Relaxed point defects in Cu3PSe4 (Pmn21)

Each is one defect in a periodic cell, named by the atoms that it adds and removes. Nearby atoms may have rearranged, and its site needn't be the most stable one. Unless it was free, the lattice is the bulk crystal's, which may come from another functional.

One interstitial Cl atom (ClCu24P8Se32, charge -1), loosely relaxed in r2SCAN:
65
Lattice="7.6747 6.6686 -6.3768 7.6747 -6.6686 -6.3768 -7.6747 6.6686 -6.3768" pbc="T T T"
P 7.672 5.449 -15.898
Se 5.798 4.369 -15.213
Se 9.548 4.371 -15.208
Se 3.845 7.849 -15.059
P 4.002 1.133 -12.866
P 11.346 1.135 -12.865
Cu 7.675 0.946 -12.84
Cu 1.865 4.541 -12.841
Cu 5.732 4.498 -12.833
Cu 9.616 4.502 -12.827
P 3.832 7.812 -12.782
Cu 1.942 11.254 -12.837
Cu 0.015 1.014 -12.732
Se 2.22 2.186 -12.111
Se 5.809 2.225 -12.045
Se 9.539 2.226 -12.044
Se 3.819 5.705 -12.009
Se -0.004 5.766 -11.954
Se 2.024 8.983 -12.048
Se 7.672 5.456 -11.834
Se -0.006 12.163 -11.819
Cl 0.001 2.983 -10.791
Cu 5.75 2.161 -9.657
Cu 9.592 2.168 -9.655
Cu -1.879 8.813 -9.693
Cu 1.88 8.818 -9.692
P 7.672 -1.149 -9.593
Cu 3.854 -1.036 -9.576
Cu 11.495 -1.035 -9.576
Cu -1.931 2.181 -9.619
Cu 1.925 2.175 -9.619
P -0.001 5.524 -9.639
P 7.672 5.5 -9.572
Cu 3.834 5.625 -9.609
Se 5.829 -2.25 -8.836
Se 9.519 -2.25 -8.835
Se 7.672 0.974 -8.836
Se 5.812 4.43 -8.833
Se 9.534 4.433 -8.828
Se -1.902 4.504 -8.759
Se 1.9 4.503 -8.758
Se 0.001 7.618 -8.839
Se -3.804 7.845 -8.757
Se 3.801 7.842 -8.755
Se -0.003 0.784 -8.658
Se 3.824 1.178 -8.681
Cu 5.805 -2.138 -6.464
Cu 7.675 1.249 -6.459
Cu 5.723 4.579 -6.464
P 3.84 1.143 -6.404
Cu -1.943 4.487 -6.399
Cu 1.939 4.489 -6.399
Cu -0.004 0.999 -6.303
Se 5.46 -4.488 -5.734
Se 5.65 2.313 -5.67
Se 3.857 -0.964 -5.629
Se -1.978 2.219 -5.627
Se 1.974 2.218 -5.633
Se -3.808 5.726 -5.609
Se 3.805 5.729 -5.609
Se -0.002 5.451 -5.482
Cu 1.884 2.147 -3.254
Cu 3.838 -1.041 -3.228
Cu -1.888 2.144 -3.249
Se 0 0.933 -2.377

One interstitial Cl atom (ClCu24P8Se32, charge +1), loosely relaxed in r2SCAN:
65
Lattice="7.6747 6.6686 -6.3768 7.6747 -6.6686 -6.3768 -7.6747 6.6686 -6.3768" pbc="T T T"
P 7.693 5.512 -16.047
Se 5.851 4.436 -15.27
Se 9.522 4.407 -15.283
Se 3.822 7.83 -15.106
Cu 5.807 4.489 -12.891
Cu 9.572 4.458 -12.91
P 3.878 1.192 -12.782
P 11.517 1.177 -12.816
Cu 2.003 4.483 -12.767
P 3.855 7.839 -12.847
Cu 2.038 11.221 -12.839
Cu 7.67 0.895 -12.705
Cu 0.018 7.645 -12.706
Se 3.918 5.758 -12.056
Se 2.005 8.924 -12.094
Se 1.993 2.213 -11.996
Se 5.742 2.249 -12.029
Se 9.644 2.226 -12.044
Se 7.706 5.539 -11.94
Se 0.046 12.136 -11.936
Se 0.009 5.419 -11.83
Cu 4.359 6.052 -9.76
Cu -1.976 2.229 -9.661
Cu 5.794 2.173 -9.653
Cu 9.563 2.177 -9.666
P 7.741 5.539 -9.656
Cu -1.726 8.834 -9.68
Cu 1.763 8.81 -9.743
Cu 3.892 -1.088 -9.617
Cu 11.514 -1.063 -9.612
Cu 1.97 2.317 -9.581
P -0.408 5.495 -9.595
P 7.698 -1.109 -9.503
Se -2.451 4.587 -9.11
Cl 2.79 4.51 -9.008
Se 0.017 0.958 -8.928
Se 5.937 4.473 -8.902
Se 9.54 4.46 -8.867
Se 5.855 -2.258 -8.839
Se 9.548 -2.234 -8.785
Se 7.682 0.984 -8.736
Se 3.871 1.131 -8.722
Se 0.021 7.522 -8.736
Se -3.77 8.056 -8.676
Se 3.795 8.056 -8.704
Se 0.204 3.929 -8.027
Cu -1.855 4.547 -6.744
Cu 2.106 4.536 -6.683
Cu 7.696 -5.651 -6.452
Cu 5.75 -2.179 -6.458
Cu 0.031 1.09 -6.506
P 3.886 1.152 -6.475
Cu 5.779 4.509 -6.514
Se 5.707 -4.451 -5.682
Se 3.805 -0.942 -5.705
Se 5.728 2.247 -5.673
Se -1.98 2.272 -5.713
Se 2.057 2.26 -5.706
Se -3.721 5.726 -5.655
Se 3.889 5.725 -5.646
Se 0.084 5.367 -5.406
Cu 3.44 -0.646 -3.383
Cu -1.868 2.133 -3.34
Cu 1.924 2.174 -3.329
Se 0.038 0.969 -2.475

One interstitial Cl atom (ClCu24P8Se32, atomic moments summing to 0.8 μB), loosely relaxed in r2SCAN:
65
Lattice="7.6747 6.6686 -6.3768 7.6747 -6.6686 -6.3768 -7.6747 6.6686 -6.3768" pbc="T T T"
P 7.683 5.517 -16.044
Se 5.844 4.416 -15.28
Se 9.514 4.4 -15.297
Se 3.818 7.829 -15.115
Cu 5.81 4.483 -12.896
Cu 9.582 4.47 -12.92
P 3.853 7.834 -12.855
P 3.861 1.191 -12.782
P 11.517 1.183 -12.822
Cu 1.964 4.511 -12.771
Cu 2.039 11.225 -12.831
Cu 7.666 0.918 -12.719
Cu 0.02 7.654 -12.7
Se 3.915 5.761 -12.069
Se 2.007 8.927 -12.089
Se 1.982 2.233 -12.005
Se 9.642 2.236 -12.047
Se 5.731 2.252 -12.032
Se 7.71 5.538 -11.937
Se 0.045 12.144 -11.938
Se -0.008 5.427 -11.81
Cu 4.384 6.079 -9.782
Cu -1.979 2.224 -9.672
Cu 5.793 2.188 -9.656
Cu 9.561 2.185 -9.667
Cu -1.734 8.807 -9.686
Cu 1.741 8.787 -9.734
Cu 3.886 -1.089 -9.638
Cu 11.508 -1.068 -9.611
Cu 1.99 2.298 -9.604
P 7.753 5.536 -9.647
P 7.684 -1.093 -9.514
P -0.402 5.406 -9.545
Cl 2.839 4.494 -9.101
Se -2.461 4.57 -9.146
Se 0.019 0.966 -8.914
Se 5.947 4.485 -8.903
Se 9.55 4.47 -8.86
Se 5.849 -2.255 -8.827
Se 9.528 -2.217 -8.777
Se 7.674 0.997 -8.728
Se 3.876 1.125 -8.73
Se 0.002 7.478 -8.74
Se -3.787 8.068 -8.671
Se 3.791 8.06 -8.709
Se 0.269 3.884 -7.951
Cu -1.843 4.503 -6.756
Cu 2.156 4.5 -6.661
Cu 7.693 -5.64 -6.45
Cu 5.749 -2.178 -6.456
Cu 0.037 1.107 -6.481
P 3.881 1.146 -6.478
Cu 5.779 4.516 -6.517
Se 5.707 -4.448 -5.684
Se 3.806 -0.933 -5.707
Se -1.992 2.278 -5.708
Se 2.066 2.254 -5.673
Se 5.723 2.252 -5.68
Se -3.704 5.724 -5.674
Se 3.886 5.734 -5.65
Se 0.088 5.406 -5.376
Cu 3.456 -0.637 -3.378
Cu -1.872 2.137 -3.338
Cu 1.902 2.195 -3.297
Se 0.03 0.973 -2.471
